Relaxed structures: Pnma TcP3(100) on Pcca BiGaO3(001)

5 cells of TcP3(100) on 3 of BiGaO3(001), with [001] along [010]; the film is strained by +4.6% and +0.3% in the plane and −0.4% along its normal. The learned potential PET-MAD placed the film on the substrate, for up to three pairs of terminations. DFT then relaxed up to 6 Å on each side of the interface, with the rest of the substrate held and the rest of the film rigid, and the same atoms of each slab alone.

The interface (24 Bi, 24 Ga, 72 O, 90 P and 30 Tc atoms), relaxed in r2SCAN+rVV10:
240
Lattice="5.1431 0 0 0 16.2401 0 0 0 56" pbc="T T F"
O 3.397 3.028 7.077
O 3.397 8.441 7.077
O 3.397 13.855 7.077
Bi 4.869 4.145 8.087
Bi 4.869 9.559 8.087
Bi 4.869 14.972 8.087
Ga 2.709 2.04 8.418
Ga 2.709 7.453 8.418
Ga 2.709 12.867 8.418
O 0.915 2.176 8.734
O 0.915 7.589 8.734
O 0.915 13.003 8.734
O 3.631 0.543 9.006
O 3.631 5.956 9.006
O 3.631 11.369 9.006
O 3.619 3.261 9.703
O 3.619 8.675 9.703
O 3.619 14.088 9.703
O 0.881 4.848 10.198
O 0.881 10.261 10.198
O 0.881 15.674 10.198
Bi 5.062 1.34 10.505
Bi 5.062 6.753 10.505
Bi 5.062 12.167 10.505
Ga 2.452 4.161 10.847
Ga 2.452 9.574 10.847
Ga 2.452 14.988 10.847
O 1.88 2.678 11.861
O 3.313 5.403 11.921
O 1.88 8.091 11.861
O 3.313 10.816 11.921
O 1.88 13.505 11.861
O 3.313 16.23 11.921
Ga 2.572 1.353 12.973
Ga 2.572 6.767 12.973
Ga 2.572 12.18 12.973
Bi 0 4.06 13.239
Bi 0 9.473 13.239
Bi 0 14.887 13.239
O 1.187 0.512 13.86
O 3.956 2.194 13.86
O 1.187 5.926 13.86
O 3.956 7.608 13.86
O 1.187 11.339 13.86
O 3.956 13.021 13.86
O 1.187 3.219 14.867
O 3.956 4.901 14.867
O 1.187 8.632 14.867
O 3.956 10.315 14.867
O 1.187 14.046 14.867
O 3.956 15.728 14.867
Bi 0 1.353 15.489
Bi 0 6.767 15.489
Bi 0 12.18 15.489
Ga 2.572 4.06 15.754
Ga 2.572 9.473 15.754
Ga 2.572 14.887 15.754
O 1.854 0 16.833
O 3.289 2.707 16.833
O 1.854 5.413 16.833
O 3.289 8.12 16.833
O 1.854 10.827 16.833
O 3.289 13.533 16.833
Ga 2.572 1.353 17.912
Ga 2.572 6.767 17.912
Ga 2.572 12.18 17.912
Bi 0 4.06 18.177
Bi 0 9.473 18.177
Bi 0 14.887 18.177
O 3.956 0.512 18.799
O 1.187 2.194 18.799
O 3.956 5.926 18.799
O 1.187 7.608 18.799
O 3.956 11.339 18.799
O 1.187 13.021 18.799
O 3.956 3.219 19.806
O 1.187 4.901 19.806
O 3.956 8.632 19.806
O 1.187 10.315 19.806
O 3.956 14.046 19.806
O 1.187 15.728 19.806
Bi 0 1.353 20.428
Bi 0 6.767 20.428
Bi 0 12.18 20.428
Ga 2.572 4.06 20.693
Ga 2.572 9.473 20.693
Ga 2.572 14.887 20.693
O 1.776 2.667 21.653
O 1.8 8.043 21.68
O 3.234 0.016 21.76
O 3.209 10.787 21.842
O 1.921 13.505 21.817
O 3.152 5.336 21.941
Ga 2.632 1.486 22.784
Ga 2.695 12.212 22.903
Bi 0.125 4.318 22.994
Ga 2.626 6.977 23.025
Bi 0.063 14.953 22.975
Bi 0.213 9.36 23.121
O 4.388 7.491 23.217
O 4.206 2.328 23.357
O 4.243 12.978 23.601
O 1.414 0.485 23.81
O 1.642 5.82 24.209
O 1.856 8.627 24.28
O 1.737 11.445 24.322
O 1.506 3.137 24.378
O 4.096 15.918 24.517
O 1.206 14.196 24.616
O 4.279 4.811 24.832
O 4.387 10.291 24.931
Bi 0.113 1.6 25.156
Ga 2.516 4.461 25.238
Ga 2.511 15.351 25.218
Ga 2.606 9.943 25.336
Bi 0.115 12.356 25.443
Bi 0.049 6.66 25.84
O 2.262 0.672 26.262
O 2.94 7.095 26.358
O 3.131 13.96 26.386
P 2.254 4.054 27.554
P 2.095 10.326 27.615
P 2.358 7.119 27.81
P 2.372 13.747 27.784
P 1.989 0.729 27.87
Tc 0.661 5.574 28.435
Tc 0.69 12.264 28.366
Tc 0.644 2.655 28.481
Tc 0.674 8.51 28.488
Tc 0.678 15.109 28.547
P 4.202 10.387 28.705
P 4.199 0.751 28.816
P 4.032 4.084 28.842
P 4.126 7.078 29.049
P 4.125 13.643 29.039
P 1.685 12.034 30.428
P 1.672 2.353 30.453
P 1.627 5.544 30.547
P 1.691 8.774 30.457
P 1.707 15.317 30.497
P 3.231 10.41 30.744
P 3.214 0.718 30.818
P 3.149 3.97 30.878
P 3.14 13.655 30.948
P 3.124 7.139 30.96
P 0.738 2.317 32.48
P 0.737 5.559 32.525
P 0.737 8.82 32.475
P 0.733 12.043 32.462
P 0.737 15.32 32.493
Tc 4.224 0.684 32.971
Tc 4.224 3.932 32.971
Tc 4.224 7.18 32.971
Tc 4.224 10.428 32.971
Tc 4.224 13.676 32.971
P 2.531 2.335 33.826
P 2.531 5.583 33.826
P 2.531 8.831 33.826
P 2.531 12.079 33.826
P 2.531 15.327 33.826
P 5.105 0.706 35.17
P 5.105 3.954 35.17
P 5.105 7.202 35.17
P 5.105 10.45 35.17
P 5.105 13.698 35.17
Tc 1.653 2.309 36.024
Tc 1.653 5.557 36.024
Tc 1.653 8.805 36.024
Tc 1.653 12.053 36.024
Tc 1.653 15.301 36.024
P 3.316 0.688 36.507
P 3.316 3.936 36.507
P 3.316 7.184 36.507
P 3.316 10.432 36.507
P 3.316 13.68 36.507
P 0.586 2.283 38.126
P 0.586 5.531 38.126
P 0.586 8.779 38.126
P 0.586 12.027 38.126
P 0.586 15.275 38.126
P 4.242 0.661 38.508
P 4.242 3.909 38.508
P 4.242 7.157 38.508
P 4.242 10.405 38.508
P 4.242 13.653 38.508
P 1.514 2.257 40.126
P 1.514 5.505 40.126
P 1.514 8.753 40.126
P 1.514 12.001 40.126
P 1.514 15.249 40.126
Tc 3.17 0.64 40.612
Tc 3.17 3.889 40.612
Tc 3.17 7.137 40.612
Tc 3.17 10.385 40.612
Tc 3.17 13.633 40.612
P 4.864 2.238 41.465
P 4.864 5.486 41.465
P 4.864 8.734 41.465
P 4.864 11.982 41.465
P 4.864 15.23 41.465
P 2.291 0.614 42.81
P 2.291 3.862 42.81
P 2.291 7.11 42.81
P 2.291 10.358 42.81
P 2.291 13.606 42.81
Tc 0.6 2.266 43.666
Tc 0.6 5.514 43.666
Tc 0.6 8.762 43.666
Tc 0.6 12.01 43.666
Tc 0.6 15.258 43.666
P 4.084 0.639 44.148
P 4.084 3.887 44.148
P 4.084 7.136 44.148
P 4.084 10.383 44.148
P 4.084 13.632 44.148
P 1.64 2.259 45.77
P 1.64 5.507 45.77
P 1.64 8.755 45.77
P 1.64 12.003 45.77
P 1.64 15.251 45.77
P 3.131 0.635 46.133
P 3.131 3.883 46.133
P 3.131 7.131 46.133
P 3.131 10.379 46.133
P 3.131 13.627 46.133
P 0.759 2.26 47.82
P 0.759 5.508 47.82
P 0.759 8.756 47.82
P 0.759 12.004 47.82
P 0.759 15.252 47.82
Tc 4.141 0.635 48.109
Tc 4.141 3.883 48.109
Tc 4.141 7.131 48.109
Tc 4.141 10.379 48.109
Tc 4.141 13.627 48.109
P 2.612 2.26 48.967
P 2.612 5.508 48.967
P 2.612 8.756 48.967
P 2.612 12.004 48.967
P 2.612 15.252 48.967

The strained slab of Pnma TcP3(100) alone (90 P and 30 Tc atoms), relaxed in r2SCAN+rVV10:
120
Lattice="5.1431 0 0 0 16.2401 0 0 0 34.56" pbc="T T F"
P 2.252 0.546 6.531
P 2.265 3.693 6.531
P 2.266 10.473 6.536
P 2.251 13.62 6.525
P 1.853 7.084 6.959
Tc 0.658 5.104 7.44
Tc 0.658 9.063 7.443
Tc 0.647 2.082 7.501
Tc 0.647 12.084 7.5
Tc 0.649 15.202 7.497
P 4.136 7.085 7.671
P 4.05 0.541 7.852
P 4.036 3.663 7.865
P 4.038 10.505 7.867
P 4.048 13.624 7.85
P 1.668 5.409 9.421
P 1.67 8.759 9.423
P 1.631 2.166 9.482
P 1.63 12 9.482
P 1.634 15.203 9.476
P 3.183 7.081 9.747
P 3.148 0.565 9.863
P 3.148 3.783 9.865
P 3.148 10.384 9.864
P 3.148 13.6 9.863
P 0.717 5.464 11.446
P 0.717 8.715 11.445
P 0.707 2.208 11.477
P 0.707 11.971 11.476
P 0.707 15.21 11.473
Tc 4.196 0.586 11.94
Tc 4.196 3.834 11.94
Tc 4.196 7.082 11.94
Tc 4.196 10.33 11.94
Tc 4.196 13.578 11.94
P 2.503 2.237 12.794
P 2.503 5.486 12.794
P 2.503 8.733 12.794
P 2.503 11.982 12.794
P 2.503 15.23 12.794
P 5.077 0.609 14.138
P 5.077 3.857 14.138
P 5.077 7.105 14.138
P 5.077 10.353 14.138
P 5.077 13.601 14.138
Tc 1.625 2.211 14.992
Tc 1.625 5.459 14.992
Tc 1.625 8.707 14.992
Tc 1.625 11.955 14.992
Tc 1.625 15.203 14.992
P 3.288 0.591 15.475
P 3.288 3.839 15.475
P 3.288 7.087 15.475
P 3.288 10.335 15.475
P 3.288 13.583 15.475
P 0.558 2.185 17.095
P 0.558 5.433 17.095
P 0.558 8.681 17.095
P 0.558 11.929 17.095
P 0.558 15.177 17.095
P 4.214 0.564 17.476
P 4.214 3.812 17.476
P 4.214 7.06 17.476
P 4.214 10.308 17.476
P 4.214 13.556 17.476
P 1.486 2.16 19.094
P 1.486 5.408 19.094
P 1.486 8.656 19.094
P 1.486 11.904 19.094
P 1.486 15.152 19.094
Tc 3.143 0.543 19.58
Tc 3.143 3.791 19.58
Tc 3.143 7.039 19.58
Tc 3.143 10.287 19.58
Tc 3.143 13.535 19.58
P 4.836 2.14 20.433
P 4.836 5.388 20.433
P 4.836 8.636 20.433
P 4.836 11.884 20.433
P 4.836 15.132 20.433
P 2.264 0.516 21.778
P 2.264 3.764 21.778
P 2.264 7.013 21.778
P 2.264 10.261 21.778
P 2.264 13.508 21.778
Tc 0.572 2.168 22.634
Tc 0.572 5.416 22.634
Tc 0.572 8.664 22.634
Tc 0.572 11.912 22.634
Tc 0.572 15.161 22.634
P 4.056 0.542 23.116
P 4.056 3.79 23.116
P 4.056 7.038 23.116
P 4.056 10.286 23.116
P 4.056 13.534 23.116
P 1.612 2.162 24.738
P 1.612 5.41 24.738
P 1.612 8.658 24.738
P 1.612 11.906 24.738
P 1.612 15.154 24.738
P 3.103 0.538 25.101
P 3.103 3.786 25.101
P 3.103 7.034 25.101
P 3.103 10.282 25.101
P 3.103 13.53 25.101
P 0.731 2.163 26.788
P 0.731 5.411 26.788
P 0.731 8.659 26.788
P 0.731 11.907 26.788
P 0.731 15.155 26.788
Tc 4.113 0.538 27.077
Tc 4.113 3.786 27.077
Tc 4.113 7.034 27.077
Tc 4.113 10.282 27.077
Tc 4.113 13.53 27.077
P 2.585 2.162 27.935
P 2.585 5.41 27.935
P 2.585 8.658 27.935
P 2.585 11.906 27.935
P 2.585 15.154 27.935
